Relaxed point defects in W5SiB2 (I4/mcm)

Each is one defect in a periodic cell, named by the atoms that it adds and removes. Nearby atoms may have rearranged, and its site needn't be the most stable one. Unless it was free, the lattice is the bulk crystal's, which may come from another functional.

One interstitial H atom (B4HSi2W10), relaxed in r2SCAN with the lattice free:
17
Lattice="-6.0511 0 0 -6.0511 -6.0511 0 15.1278 15.1278 5.565" pbc="T T T"
B -8.357 -5.282 0.098
B -5.332 -3.748 0.078
W -3.052 -3.002 0.088
B -6.823 -2.257 0.078
B -3.797 -0.722 0.098
W -0.026 0.023 0.088
W -2.039 -0.99 1.618
W -4.065 1.037 1.618
W -1.002 2.073 1.652
W 0.95 4.025 1.652
Si 2.999 3.049 2.87
H 2.999 6.074 2.87
Si 6.025 6.074 2.87
W 4.013 7.088 4.123
W 7.001 8.124 4.089
W 5.049 10.076 4.089
W 8.037 11.112 4.123
